Relaxed point defects in GaGeO3 (P-31m)

Each is one defect in a periodic cell, named by the atoms that it adds and removes. Nearby atoms may have rearranged, and its site needn't be the most stable one. Unless it was free, the lattice is the bulk crystal's, which may come from another functional.

Ga in place of one O atom (Ga17Ge16O47, charge +2, atomic moments summing to 0.8 μB), loosely relaxed in r2SCAN:
80
Lattice="-4.956 -8.5841 0 -9.912 0 0 0 0 -11.69" pbc="T T T"
Ga -7.381 -7.148 -11.66
Ga -4.93 -5.734 -11.643
O -8.197 -2.774 -10.653
O -5.811 -1.449 -10.667
O -8.198 -8.582 -10.607
O -10.771 -7.14 -10.615
O -5.758 -7.12 -10.564
O -13.128 -5.768 -10.587
O -8.24 -5.731 -10.603
O -10.652 -4.28 -10.612
O -5.704 -4.271 -10.603
O -3.285 -2.798 -10.62
O -10.712 -1.456 -10.626
Ge -7.397 -4.259 -9.994
Ge -12.333 -4.232 -10.005
Ge -9.738 -0.007 -10.045
Ge -4.923 -0.026 -10.022
Ga -12.599 -7.316 -8.537
Ge -7.493 -4.321 -7.592
Ge -2.55 -4.248 -7.608
Ge -4.944 -0.067 -7.607
Ge -0.201 -0.144 -7.641
O -11.712 -5.866 -7.117
O -11.66 -8.555 -7.048
O -14.033 -7.237 -7.039
O -9.131 -7.168 -6.967
O -6.645 -5.791 -6.98
O -9.19 -4.342 -6.985
O -4.223 -4.322 -6.979
O -6.668 -2.85 -6.958
O -1.697 -2.843 -6.934
O -9.159 -1.502 -6.918
O -4.167 -1.52 -6.946
O -1.813 -0.057 -6.898
Ga -7.491 -7.179 -5.856
Ga -9.958 -5.775 -5.909
Ga -5.019 -5.748 -5.907
Ga -5.039 -2.895 -5.859
Ga -7.527 -1.487 -5.866
Ga -9.97 -2.912 -5.848
Ga -2.55 -1.472 -5.794
Ga -12.461 -7.196 -5.682
O -10.817 -4.379 -4.869
O -5.814 -7.169 -4.823
O -10.802 -7.147 -4.773
O -8.342 -5.795 -4.782
O -3.402 -5.773 -4.769
O -5.806 -4.333 -4.794
O -8.347 -2.889 -4.752
O -3.412 -2.87 -4.751
O -5.875 -1.446 -4.812
O -0.906 -1.52 -4.711
O -8.283 -0.061 -4.744
O -3.328 -0.022 -4.744
Ge -7.486 -4.347 -4.16
Ge -2.546 -4.313 -4.147
Ge -5.006 -0.031 -4.137
Ge -0.071 -0.044 -4.136
Ge -7.387 -4.356 -1.764
Ge -12.345 -4.244 -1.757
Ge -14.849 -8.567 -1.733
Ge -9.849 -8.578 -1.74
O -11.445 -5.698 -1.18
O -6.488 -2.887 -1.217
O -11.574 -8.576 -1.121
O -6.607 -8.562 -1.102
O -9.039 -7.124 -1.084
O -6.531 -5.777 -1.097
O -9.053 -4.26 -1.101
O -4.084 -4.332 -1.063
O -11.491 -2.807 -1.132
O -4.071 -1.457 -1.116
O -9.004 -1.404 -1.075
O -13.966 -7.16 -1.027
Ga -12.274 -7.052 -0.185
Ga -7.322 -1.537 -0.2
Ga -9.834 -5.684 -0.021
Ga -4.892 -2.881 -0.039
Ga -9.869 -2.834 -0.006
Ga -2.422 -1.409 -0.019

Ga in place of one O atom (Ga17Ge16O47, charge +4, atomic moments summing to 0.7 μB), loosely relaxed in r2SCAN:
80
Lattice="-4.956 -8.5841 0 -9.912 0 0 0 0 -11.69" pbc="T T T"
Ga -7.508 -7.19 -11.651
Ga -5.052 -5.807 -11.579
O -10.709 -4.331 -10.657
O -8.279 -2.819 -10.692
O -5.873 -1.603 -10.666
O -3.377 -0.064 -10.657
O -8.367 -5.744 -10.627
O -5.784 -4.341 -10.606
O -3.357 -2.838 -10.643
O -0.945 -1.524 -10.619
O -5.929 -7.162 -10.5
O -13.136 -5.895 -10.213
O -11.242 -7.503 -10.127
Ge -7.483 -4.292 -9.997
Ge -2.445 -4.198 -9.974
Ge -0.079 -0.076 -10.024
Ge -4.984 -0.257 -9.927
Ga -12.355 -7.017 -8.592
Ge -7.439 -4.267 -7.6
Ge -2.496 -4.106 -7.605
Ge -4.841 -0.056 -7.579
Ge -0.072 -0.104 -7.615
O -13.881 -7.178 -7.287
O -11.649 -5.779 -7.259
O -11.609 -8.41 -7.23
O -9.048 -7.128 -7.006
O -6.567 -5.734 -7.009
O -9.129 -4.289 -6.973
O -4.16 -4.247 -6.989
O -6.597 -2.797 -6.979
O -1.61 -2.757 -6.907
O -9.068 -1.477 -6.945
O -4.06 -1.486 -6.903
O -1.703 -0.013 -6.928
Ga -7.406 -7.134 -5.897
Ga -9.86 -5.732 -5.923
Ga -4.958 -5.662 -5.942
Ga -7.468 -1.467 -5.873
Ga -12.379 -7.166 -5.761
Ga -9.903 -2.876 -5.82
Ga -4.969 -2.842 -5.848
Ga -2.465 -1.417 -5.745
O -5.699 -7.128 -4.908
O -3.326 -5.749 -4.866
O -10.772 -4.361 -4.885
O -5.816 -1.355 -4.883
O -10.736 -7.103 -4.841
O -8.261 -5.77 -4.811
O -5.734 -4.28 -4.795
O -8.223 -0.003 -4.812
O -8.208 -8.538 -4.734
O -8.277 -2.846 -4.746
O -3.34 -2.835 -4.722
O -10.727 -1.461 -4.701
Ge -9.898 -8.55 -4.156
Ge -7.419 -4.319 -4.189
Ge -2.498 -4.306 -4.16
Ge -4.944 -8.56 -4.142
Ge -7.397 -4.402 -1.812
Ge -12.401 -4.325 -1.753
Ge -4.985 -8.557 -1.718
Ge -4.976 -0.043 -1.749
O -9.094 -4.231 -1.219
O -6.509 -2.941 -1.249
O -4.153 -1.522 -1.166
O -11.528 -5.781 -1.079
O -6.613 -5.84 -1.09
O -11.557 -2.868 -1.147
O -1.708 0 -1.1
O -9.192 -7.174 -0.992
O -4.089 -4.467 -0.957
O -9.071 -1.393 -1.035
O -6.656 -0.019 -1.031
O -14.028 -7.23 -0.819
Ga -9.839 -5.588 -0.166
Ga -7.364 -1.62 -0.233
Ga -12.322 -7.119 -0.054
Ga -4.947 -2.969 -0.056
Ga -2.524 -1.458 -0.094
Ga -9.936 -2.839 -0.041

Ge in place of one Ga atom (Ga15Ge17O48, charge +1), loosely relaxed in r2SCAN:
80
Lattice="-4.956 -8.5841 0 -9.912 0 0 0 0 -11.69" pbc="T T T"
O -13.18 -8.575 -10.608
O -10.755 -7.119 -10.595
O -5.767 -7.078 -10.632
O -8.27 -5.757 -10.609
O -3.375 -5.745 -10.634
O -10.722 -4.296 -10.607
O -5.726 -4.342 -10.633
O -8.265 -2.843 -10.606
O -3.33 -2.833 -10.607
O -5.801 -1.461 -10.596
O -0.837 -1.443 -10.607
O -3.267 -0.001 -10.596
Ge -14.855 -8.58 -9.97
Ge -9.912 -8.583 -9.963
Ge -7.437 -4.305 -9.969
Ge -2.487 -4.281 -9.968
Ge -4.957 -8.579 -7.563
Ge -7.428 -4.294 -7.563
Ge -2.482 -4.296 -7.564
Ge -4.956 0 -7.564
O -6.641 -8.583 -6.951
O -4.112 -7.121 -6.95
O -11.547 -5.753 -6.952
O -6.588 -5.756 -6.952
O -9.116 -4.292 -6.954
O -4.167 -4.292 -6.951
O -6.591 -2.833 -6.951
O -1.638 -2.836 -6.954
O -9.07 -1.458 -6.955
O -9.069 -7.124 -6.948
O -4.112 -1.461 -6.949
O -6.642 0 -6.948
Ga -12.387 -7.155 -5.852
Ga -7.437 -7.155 -5.852
Ga -9.912 -5.723 -5.855
Ga -4.956 -5.722 -5.851
Ga -9.912 -2.861 -5.859
Ga -4.956 -2.858 -5.853
Ga -7.433 -1.43 -5.855
Ga -2.479 -1.43 -5.855
O -10.755 -7.122 -4.756
O -5.801 -7.121 -4.752
O -8.277 -5.75 -4.756
O -3.321 -5.753 -4.754
O -10.708 -4.291 -4.758
O -5.747 -4.292 -4.754
O -8.277 -2.833 -4.756
O -3.321 -2.831 -4.755
O -5.8 -1.459 -4.758
O -0.84 -1.457 -4.758
O -8.228 0 -4.756
O -3.27 -0.001 -4.758
Ge -4.955 -8.581 -4.141
Ge -7.433 -4.293 -4.141
Ge -2.481 -4.291 -4.141
Ge -4.956 0.001 -4.138
Ge -4.969 -8.582 -1.734
Ge -12.385 -4.306 -1.735
Ge -7.425 -4.28 -1.735
Ge -4.955 0 -1.741
O -6.643 -8.574 -1.094
O -9.069 -7.122 -1.105
O -4.146 -7.08 -1.07
O -11.554 -5.759 -1.095
O -6.536 -5.745 -1.072
O -9.102 -4.295 -1.094
O -4.184 -4.343 -1.07
O -6.582 -2.835 -1.094
O -1.647 -2.846 -1.094
O -4.11 -1.461 -1.106
O -9.073 -1.444 -1.095
O -6.643 0 -1.105
Ga -12.365 -7.168 -0.006
Ga -7.458 -7.167 -0.006
Ga -9.912 -5.721 -0.008
Ge -4.956 -5.723 -0.009
Ga -9.912 -2.861 -0.005
Ga -4.956 -2.833 -0.006
Ga -7.435 -1.431 -0.007
Ga -2.477 -1.431 -0.007

Ge in place of one O atom (Ga16Ge17O47, charge +2), loosely relaxed in r2SCAN:
80
Lattice="-4.956 -8.5841 0 -9.912 0 0 0 0 -11.69" pbc="T T T"
Ga -7.392 -7.16 -11.674
Ga -4.938 -5.732 -11.683
Ga -9.909 -2.841 -11.673
Ga -2.431 -1.424 -11.652
O -8.209 -8.579 -10.587
O -10.798 -7.133 -10.626
O -5.772 -7.115 -10.614
O -13.184 -5.786 -10.633
O -8.273 -5.765 -10.594
O -10.681 -4.296 -10.599
O -5.717 -4.278 -10.601
O -8.216 -2.811 -10.636
O -3.3 -2.837 -10.595
O -10.704 -1.434 -10.6
O -5.82 -1.432 -10.645
Ge -14.593 -8.55 -10.185
Ge -9.897 -8.564 -10.028
Ge -12.371 -4.307 -9.991
Ge -7.407 -4.312 -10.024
Ge -7.531 -1.354 -8.299
Ge -5.102 -8.442 -7.709
Ge -9.851 -8.54 -7.609
Ge -7.484 -4.36 -7.611
Ge -2.504 -4.277 -7.585
O -9.091 -7.08 -6.958
O -11.594 -5.757 -6.952
O -6.612 -5.756 -6.956
O -9.147 -4.272 -6.959
O -4.2 -4.245 -6.964
O -1.64 -2.815 -6.968
O -6.738 -2.747 -7.021
O -8.988 -1.355 -6.981
O -4.144 -1.439 -6.951
O -6.66 -0.088 -6.989
O -6.709 -8.546 -6.925
O -4.16 -7.106 -6.905
Ga -9.966 -5.708 -5.857
Ga -4.978 -5.684 -5.855
Ga -9.941 -2.864 -5.869
Ga -4.947 -2.826 -5.853
Ga -2.484 -1.419 -5.867
Ga -12.459 -7.104 -5.835
Ga -7.464 -7.133 -5.827
Ga -7.474 -1.407 -5.495
O -5.829 -4.231 -4.852
O -8.24 -8.574 -4.76
O -10.793 -7.161 -4.818
O -8.331 -5.745 -4.767
O -10.733 -4.28 -4.775
O -3.33 -2.797 -4.766
O -10.728 -1.419 -4.828
O -13.215 -8.509 -4.681
O -5.842 -7.064 -4.729
O -3.362 -5.703 -4.745
O -8.344 -2.851 -4.702
O -5.783 -1.454 -4.709
Ge -9.899 -8.547 -4.105
Ge -5.027 -8.533 -4.119
Ge -7.466 -4.323 -4.119
Ge -2.497 -4.255 -4.129
Ge -9.859 -8.575 -1.713
Ge -7.413 -4.33 -1.728
Ge -2.454 -4.247 -1.738
Ge -0.01 -0.001 -1.73
O -11.485 -5.716 -1.172
O -6.52 -2.866 -1.177
O -11.59 -8.576 -1.127
O -13.993 -7.152 -1.097
O -9.048 -7.117 -1.078
O -6.561 -5.765 -1.103
O -9.081 -4.265 -1.082
O -4.128 -4.311 -1.097
O -11.518 -2.809 -1.102
O -4.086 -1.451 -1.083
O -9.033 -1.438 -1.101
O -1.68 -0.002 -1.103
Ga -7.365 -1.5 -0.179
Ga -12.332 -7.075 -0.148
Ga -9.883 -5.699 -0.016
Ga -4.903 -2.878 -0.023

Ge in place of one O atom (Ga16Ge17O47, charge +4), loosely relaxed in r2SCAN:
80
Lattice="-4.956 -8.5841 0 -9.912 0 0 0 0 -11.69" pbc="T T T"
Ga -4.862 -5.706 -11.675
Ga -9.797 -2.827 -11.672
O -8.187 -5.719 -10.666
O -3.242 -2.784 -10.67
O -0.891 -1.481 -10.659
O -5.717 -1.406 -10.653
O -10.67 -7.134 -10.62
O -5.831 -7.069 -10.618
O -13.084 -5.763 -10.628
O -10.62 -4.254 -10.626
O -5.662 -4.274 -10.625
O -8.135 -2.75 -10.623
O -7.972 -8.56 -10.441
Ge -9.792 -8.582 -9.978
Ge -7.352 -4.265 -9.999
Ge -12.31 -4.223 -10.036
Ge -6.096 -8.579 -9.757
Ge -12.559 -7.329 -8.387
Ge -7.492 -4.358 -7.603
Ge -2.588 -4.24 -7.647
Ge -4.917 -0.073 -7.58
Ge -0.243 -0.139 -7.54
O -11.813 -5.935 -7.17
O -14.05 -7.282 -7.078
O -11.658 -8.526 -7.038
O -6.652 -5.828 -6.96
O -9.197 -4.38 -7.001
O -4.24 -4.349 -6.978
O -6.687 -2.865 -6.975
O -1.722 -2.846 -6.962
O -9.167 -1.515 -7.02
O -9.13 -7.176 -6.927
O -4.168 -1.539 -6.946
O -1.868 -0.068 -6.863
Ga -9.925 -5.789 -5.873
Ga -5.05 -5.734 -5.866
Ga -9.991 -2.944 -5.902
Ga -5.057 -2.909 -5.878
Ga -7.541 -1.519 -5.881
Ga -7.5 -7.189 -5.777
Ga -2.571 -1.499 -5.752
Ga -12.453 -7.205 -5.556
O -10.858 -4.409 -4.944
O -5.792 -7.211 -4.825
O -3.433 -5.787 -4.753
O -5.823 -4.325 -4.794
O -8.385 -2.895 -4.797
O -3.437 -2.888 -4.75
O -5.893 -1.452 -4.839
O -8.304 -0.102 -4.773
O -10.788 -7.15 -4.738
O -8.34 -5.797 -4.737
O -0.892 -1.538 -4.744
O -3.337 -0.046 -4.704
Ge -7.5 -4.32 -4.163
Ge -2.556 -4.322 -4.161
Ge -5.02 -0.064 -4.127
Ge -0.071 -0.084 -4.098
Ge -9.866 -8.568 -1.755
Ge -12.286 -4.256 -1.791
Ge -7.34 -4.286 -1.794
Ge -14.786 -8.562 -1.7
O -11.37 -5.695 -1.213
O -6.443 -5.721 -1.193
O -11.394 -2.819 -1.215
O -6.425 -2.841 -1.227
O -11.563 -8.56 -1.093
O -6.582 -8.548 -1.142
O -9.023 -7.14 -1.081
O -4.02 -4.307 -1.092
O -8.989 -4.231 -1.096
O -4.059 -1.415 -1.101
O -13.928 -7.17 -0.962
O -8.967 -1.359 -0.957
Ga -12.205 -7.007 -0.194
Ga -7.353 -7.045 -0.177
Ga -7.254 -1.538 -0.174
Ga -2.392 -1.483 -0.213
Ga -9.792 -5.649 -0.024
Ga -4.851 -2.884 -0.038

Ge in place of one O atom (Ga16Ge17O47, charge +6), loosely relaxed in r2SCAN:
80
Lattice="-4.956 -8.5841 0 -9.912 0 0 0 0 -11.69" pbc="T T T"
Ga -5.059 -5.845 -11.613
O -0.985 -1.586 -10.756
O -10.678 -4.337 -10.66
O -3.314 -2.858 -10.737
O -8.227 -2.841 -10.688
O -5.754 -1.592 -10.69
O -5.998 -7.166 -10.552
O -8.328 -5.762 -10.648
O -5.752 -4.385 -10.623
O -3.119 -0.125 -10.446
O -13.038 -5.917 -10.107
O -11.307 -7.642 -10.047
Ge -7.447 -4.325 -9.985
Ge -12.314 -4.165 -9.975
Ge -4.881 -0.331 -9.846
Ge -1.272 -0.16 -9.773
Ge -12.353 -6.996 -8.621
O -13.898 -7.292 -7.665
Ge -0.142 -0.167 -7.675
Ge -7.422 -4.247 -7.593
Ge -2.562 -4.023 -7.638
Ge -9.753 -8.558 -7.516
O -11.755 -5.754 -7.384
O -11.58 -8.266 -7.31
O -9.01 -7.059 -6.954
O -9.11 -4.277 -6.954
O -4.196 -4.2 -6.973
O -6.604 -2.757 -6.975
O -9.079 -1.487 -7.026
O -6.551 -5.693 -6.942
O -1.635 -2.708 -6.921
O -4.039 -1.43 -6.88
O -6.653 -8.548 -6.838
Ga -9.925 -2.852 -5.854
Ga -7.51 -1.475 -5.872
Ga -12.329 -7.124 -5.755
Ga -7.37 -7.096 -5.809
Ga -9.769 -5.682 -5.83
Ga -5.005 -5.544 -5.829
Ga -4.972 -2.769 -5.845
Ga -2.456 -1.38 -5.677
O -13.198 -8.543 -4.925
O -5.664 -7.072 -4.859
O -3.317 -5.721 -4.927
O -10.788 -4.334 -4.927
O -5.838 -1.272 -4.921
O -10.719 -7.046 -4.815
O -8.207 -8.502 -4.678
O -8.219 -5.73 -4.726
O -5.731 -4.169 -4.733
O -8.314 -2.801 -4.742
O -3.341 -2.805 -4.701
O -10.7 -1.43 -4.699
Ge -2.498 -4.284 -4.179
Ge -14.831 -8.532 -4.14
Ge -9.902 -8.513 -4.144
Ge -7.422 -4.234 -4.149
Ge -12.373 -4.425 -1.785
Ge -7.37 -4.386 -1.831
Ge -5.013 -0.083 -1.743
Ge -9.892 -0.007 -1.693
O -11.48 -2.968 -1.26
O -6.584 -5.856 -1.172
O -9.061 -4.285 -1.223
O -6.464 -2.955 -1.234
O -4.144 -1.542 -1.194
O -1.707 -0.017 -1.176
O -11.487 -5.846 -1.07
O -4.047 -4.536 -0.961
O -9.038 -1.439 -1.043
O -6.679 -0.065 -1.024
O -9.265 -7.331 -0.759
O -14.013 -7.291 -0.726
Ga -2.468 -1.579 -0.337
Ga -7.334 -1.657 -0.213
Ga -7.491 -7.161 -0.096
Ga -9.82 -5.599 -0.135
Ga -4.912 -3.025 -0.07
Ga -9.874 -2.876 -0.064
Ga -12.291 -7.162 -0.042

Ge in place of one O atom (Ga16Ge17O47, charge -2), loosely relaxed in r2SCAN:
80
Lattice="-4.956 -8.5841 0 -9.912 0 0 0 0 -11.69" pbc="T T T"
Ga -4.902 -5.748 -11.674
Ga -9.859 -2.843 -11.681
Ga -12.318 -7.215 -11.601
Ga -7.366 -1.369 -11.609
O -10.488 -7.089 -10.659
O -8.209 -5.766 -10.658
O -3.256 -2.817 -10.65
O -5.838 -7.092 -10.625
O -3.274 -5.637 -10.634
O -10.638 -4.296 -10.604
O -5.686 -4.297 -10.602
O -8.234 -2.946 -10.636
O -5.537 -1.507 -10.65
O -0.882 -1.498 -10.634
O -3.174 -0.004 -10.65
Ge -7.37 -4.344 -9.989
Ge -12.321 -4.239 -9.99
Ge -4.837 -0.005 -9.981
Ge -0.062 -0.006 -9.94
Ge -7.737 -0.002 -9.673
Ge -7.473 -4.314 -7.573
Ge -2.514 -4.274 -7.573
Ge -4.962 -0.002 -7.571
Ge -0.181 -0.005 -7.583
O -4.204 -7.165 -6.872
O -9.114 -7.114 -6.9
O -6.653 -5.766 -6.895
O -11.602 -5.745 -6.935
O -9.161 -4.29 -6.939
O -4.203 -4.297 -6.942
O -6.649 -2.845 -6.933
O -1.696 -2.824 -6.891
O -4.156 -1.474 -6.901
O -9.161 -1.426 -6.867
O -6.602 -0.003 -6.835
O -1.8 -0.002 -6.773
Ga -12.449 -7.161 -5.853
Ga -7.497 -7.151 -5.756
Ga -9.965 -5.72 -5.839
Ga -5.002 -5.743 -5.838
Ga -5.009 -2.868 -5.841
Ga -9.959 -2.846 -5.831
Ga -7.492 -1.428 -5.85
Ga -2.541 -1.437 -5.754
O -10.745 -4.29 -4.752
O -5.788 -4.299 -4.756
O -10.819 -7.098 -4.721
O -5.848 -7.109 -4.669
O -3.365 -5.753 -4.745
O -8.335 -5.731 -4.712
O -3.38 -2.856 -4.71
O -8.321 -2.835 -4.74
O -5.861 -1.491 -4.721
O -0.892 -1.478 -4.666
O -8.249 -0.002 -4.721
O -3.351 -0.002 -4.696
Ge -7.465 -4.278 -4.104
Ge -2.511 -4.311 -4.104
Ge -5.048 -0.002 -4.109
Ge -0.025 0 -4.101
Ge -4.893 -0.002 -1.765
Ge -12.344 -4.337 -1.712
Ge -7.384 -4.257 -1.712
Ge -9.846 0 -1.722
O -8.976 -7.111 -1.212
O -9.093 -4.277 -1.155
O -4.138 -4.313 -1.151
O -4.022 -1.479 -1.209
O -6.562 0 -1.194
O -1.637 -0.002 -1.154
O -13.979 -7.129 -1.096
O -11.501 -5.786 -1.095
O -6.533 -5.725 -1.14
O -11.494 -2.868 -1.139
O -6.546 -2.806 -1.093
O -9.023 -1.462 -1.105
Ga -7.389 -7.156 -0.068
Ga -9.834 -5.709 -0.07
Ga -4.88 -2.883 -0.065
Ga -2.434 -1.434 -0.069

Ge in place of one O atom (Ga16Ge17O47, charge +3, atomic moments summing to 0.7 μB), loosely relaxed in r2SCAN:
80
Lattice="-4.956 -8.5841 0 -9.912 0 0 0 0 -11.69" pbc="T T T"
Ga -4.923 -5.739 -11.665
Ga -9.893 -2.857 -11.655
Ga -2.457 -1.444 -11.672
O -10.793 -7.14 -10.656
O -5.822 -1.445 -10.654
O -5.829 -7.094 -10.566
O -13.161 -5.817 -10.636
O -8.268 -5.77 -10.609
O -10.676 -4.307 -10.61
O -5.713 -4.292 -10.608
O -3.297 -2.858 -10.601
O -8.194 -2.809 -10.639
O -3.258 -0.005 -10.604
O -10.758 -1.474 -10.545
Ge -9.9 -8.569 -10.04
Ge -4.962 -8.561 -10.006
Ge -12.363 -4.325 -9.988
Ge -7.403 -4.324 -10.025
Ge -7.516 -1.324 -8.318
Ge -9.846 -8.527 -7.618
Ge -5.088 -8.45 -7.587
Ge -7.495 -4.36 -7.622
Ge -2.503 -4.268 -7.588
O -6.765 -2.717 -7.068
O -9.089 -7.071 -6.961
O -6.615 -5.748 -6.955
O -9.15 -4.26 -6.958
O -4.201 -4.234 -6.972
O -1.641 -2.805 -6.964
O -4.142 -1.426 -6.957
O -9.001 -1.334 -7.003
O -6.659 -0.086 -6.995
O -6.727 -8.538 -6.934
O -4.147 -7.083 -6.924
O -11.598 -5.748 -6.949
Ga -9.968 -5.701 -5.861
Ga -4.983 -5.66 -5.856
Ga -9.952 -2.869 -5.856
Ga -4.944 -2.812 -5.87
Ga -2.493 -1.416 -5.858
Ga -12.45 -7.087 -5.824
Ga -7.473 -7.116 -5.815
Ga -7.464 -1.397 -5.492
O -5.844 -4.208 -4.877
O -8.234 -8.565 -4.758
O -10.791 -7.155 -4.819
O -8.339 -5.735 -4.766
O -10.737 -4.278 -4.77
O -3.337 -2.789 -4.768
O -0.811 -1.398 -4.838
O -13.22 -8.5 -4.693
O -5.832 -7.063 -4.739
O -3.372 -5.694 -4.744
O -8.346 -2.836 -4.711
O -5.777 -1.449 -4.717
Ge -9.896 -8.542 -4.116
Ge -5.023 -8.524 -4.106
Ge -7.471 -4.314 -4.126
Ge -2.503 -4.245 -4.135
Ge -7.392 -4.367 -1.751
Ge -12.349 -4.224 -1.756
Ge -9.913 -0.012 -1.709
Ge -4.898 -0.004 -1.729
O -11.449 -5.696 -1.222
O -6.482 -2.905 -1.217
O -9.046 -7.123 -1.104
O -6.535 -5.794 -1.11
O -9.051 -4.261 -1.085
O -4.099 -4.334 -1.093
O -11.492 -2.798 -1.099
O -4.089 -1.468 -1.098
O -6.632 -0.006 -1.139
O -1.663 -0.016 -1.072
O -13.99 -7.207 -0.987
O -9.028 -1.406 -0.992
Ga -12.276 -7.035 -0.212
Ga -7.309 -1.559 -0.232
Ga -7.416 -7.164 -0.013
Ga -9.863 -5.693 -0.035
Ga -4.884 -2.905 -0.029

Ge in place of one O atom (Ga16Ge17O47, charge +5, atomic moments summing to 0.8 μB), loosely relaxed in r2SCAN:
80
Lattice="-4.956 -8.5841 0 -9.912 0 0 0 0 -11.69" pbc="T T T"
Ga -4.935 -5.778 -11.588
O -8.181 -2.788 -10.661
O -3.277 -2.802 -10.715
O -5.727 -1.498 -10.68
O -0.931 -1.523 -10.71
O -5.92 -7.109 -10.559
O -8.27 -5.733 -10.646
O -10.65 -4.283 -10.648
O -5.711 -4.32 -10.614
O -13.093 -5.837 -10.372
O -3.064 -0.043 -10.441
O -10.982 -7.345 -10.25
Ge -7.405 -4.285 -9.988
Ge -12.321 -4.181 -10.02
Ge -4.852 -0.159 -9.911
Ge -1.199 -0.078 -9.748
Ge -12.451 -7.15 -8.56
Ge -2.579 -4.113 -7.671
Ge -7.466 -4.301 -7.6
Ge -0.181 -0.125 -7.573
Ge -4.849 -0.042 -7.557
O -11.792 -5.847 -7.37
O -11.626 -8.404 -7.21
O -13.991 -7.234 -7.248
O -6.618 -5.768 -6.97
O -9.159 -4.332 -6.975
O -4.218 -4.268 -7.002
O -6.649 -2.812 -6.978
O -9.124 -1.496 -7.012
O -9.076 -7.127 -6.941
O -1.676 -2.782 -6.939
O -4.103 -1.497 -6.901
O -1.796 -0.028 -6.851
Ga -5.014 -5.669 -5.914
Ga -9.957 -2.901 -5.872
Ga -5.016 -2.853 -5.866
Ga -7.529 -1.501 -5.879
Ga -7.436 -7.151 -5.798
Ga -9.837 -5.743 -5.848
Ga -12.416 -7.186 -5.698
Ga -2.516 -1.446 -5.707
O -5.723 -7.147 -4.859
O -3.369 -5.758 -4.878
O -10.826 -4.383 -4.943
O -5.869 -1.368 -4.885
O -10.774 -7.106 -4.806
O -5.769 -4.276 -4.793
O -8.343 -2.862 -4.768
O -8.264 -0.042 -4.831
O -8.255 -8.569 -4.686
O -8.277 -5.774 -4.728
O -3.389 -2.858 -4.723
O -10.753 -1.491 -4.714
Ge -9.949 -8.576 -4.151
Ge -7.444 -4.29 -4.162
Ge -2.532 -4.319 -4.18
Ge -0.017 -0.017 -4.125
Ge -12.329 -4.343 -1.789
Ge -7.341 -4.345 -1.814
Ge -4.963 -0.034 -1.753
Ge -14.815 -8.564 -1.69
O -6.621 -8.562 -1.156
O -6.503 -5.787 -1.154
O -9.017 -4.257 -1.162
O -11.437 -2.893 -1.24
O -6.44 -2.9 -1.234
O -4.097 -1.48 -1.163
O -11.429 -5.771 -1.121
O -6.639 -0.014 -1.058
O -4.024 -4.432 -1.005
O -8.999 -1.398 -1.012
O -9.165 -7.246 -0.868
O -13.966 -7.236 -0.808
Ga -2.427 -1.521 -0.281
Ga -7.289 -1.594 -0.198
Ga -12.239 -7.088 -0.093
Ga -7.418 -7.097 -0.116
Ga -9.805 -5.599 -0.075
Ga -4.882 -2.952 -0.057
Ga -9.832 -2.841 -0.032

Ge in place of one O atom (Ga16Ge17O47, charge -1, atomic moments summing to 0.6 μB), loosely relaxed in r2SCAN:
80
Lattice="-4.956 -8.5841 0 -9.912 0 0 0 0 -11.69" pbc="T T T"
Ga -4.889 -5.751 -11.664
Ga -9.845 -2.838 -11.667
O -10.542 -7.101 -10.677
O -5.584 -1.49 -10.672
O -5.831 -7.08 -10.595
O -13.147 -5.746 -10.62
O -8.212 -5.729 -10.642
O -10.632 -4.297 -10.598
O -5.677 -4.292 -10.598
O -3.251 -2.859 -10.643
O -8.193 -2.843 -10.621
O -0.873 -1.504 -10.602
O -3.184 -0.003 -10.629
Ge -12.319 -4.292 -9.984
Ge -7.364 -4.297 -9.984
Ge -4.854 -0.003 -9.976
Ge -0.12 -0.001 -9.897
Ge -7.725 -0.004 -9.657
Ge -7.482 -4.307 -7.569
Ge -2.525 -4.283 -7.568
Ge -4.97 -0.002 -7.557
Ge -0.196 -0.004 -7.549
O -4.208 -7.161 -6.887
O -9.123 -7.114 -6.904
O -11.614 -5.754 -6.935
O -6.66 -5.763 -6.906
O -9.17 -4.292 -6.944
O -4.214 -4.297 -6.946
O -6.659 -2.837 -6.934
O -1.704 -2.827 -6.904
O -4.166 -1.477 -6.906
O -9.164 -1.431 -6.886
O -6.619 -0.003 -6.842
O -1.817 -0.002 -6.783
Ga -12.456 -7.162 -5.841
Ga -7.506 -7.146 -5.761
Ga -9.976 -5.721 -5.841
Ga -5.01 -5.739 -5.841
Ga -9.966 -2.851 -5.838
Ga -5.02 -2.869 -5.843
Ga -7.5 -1.429 -5.84
Ga -2.55 -1.443 -5.761
O -10.755 -4.29 -4.758
O -5.798 -4.3 -4.759
O -10.826 -7.101 -4.717
O -5.854 -7.11 -4.68
O -3.375 -5.752 -4.741
O -8.346 -5.734 -4.714
O -3.391 -2.853 -4.714
O -8.332 -2.836 -4.738
O -5.868 -1.488 -4.717
O -0.898 -1.479 -4.679
O -8.265 -0.003 -4.721
O -3.347 -0.003 -4.706
Ge -7.475 -4.282 -4.115
Ge -2.52 -4.307 -4.115
Ge -5.042 -0.002 -4.129
Ge -0.04 -0.002 -4.109
Ge -4.837 -0.002 -1.78
Ge -12.328 -4.312 -1.724
Ge -7.371 -4.277 -1.724
Ge -9.862 -0.002 -1.724
O -6.537 -0.002 -1.256
O -8.966 -7.106 -1.183
O -4.01 -1.482 -1.183
O -13.97 -7.147 -1.077
O -11.477 -5.768 -1.119
O -6.518 -5.734 -1.124
O -9.064 -4.261 -1.119
O -4.108 -4.327 -1.117
O -11.474 -2.855 -1.127
O -6.522 -2.821 -1.118
O -9.013 -1.444 -1.08
O -1.632 -0.001 -1.115
Ga -9.829 -5.699 -0.059
Ga -4.873 -2.889 -0.058
Ga -12.279 -7.229 -0.036
Ga -7.386 -7.144 -0.039
Ga -7.322 -1.36 -0.036
Ga -2.429 -1.443 -0.041
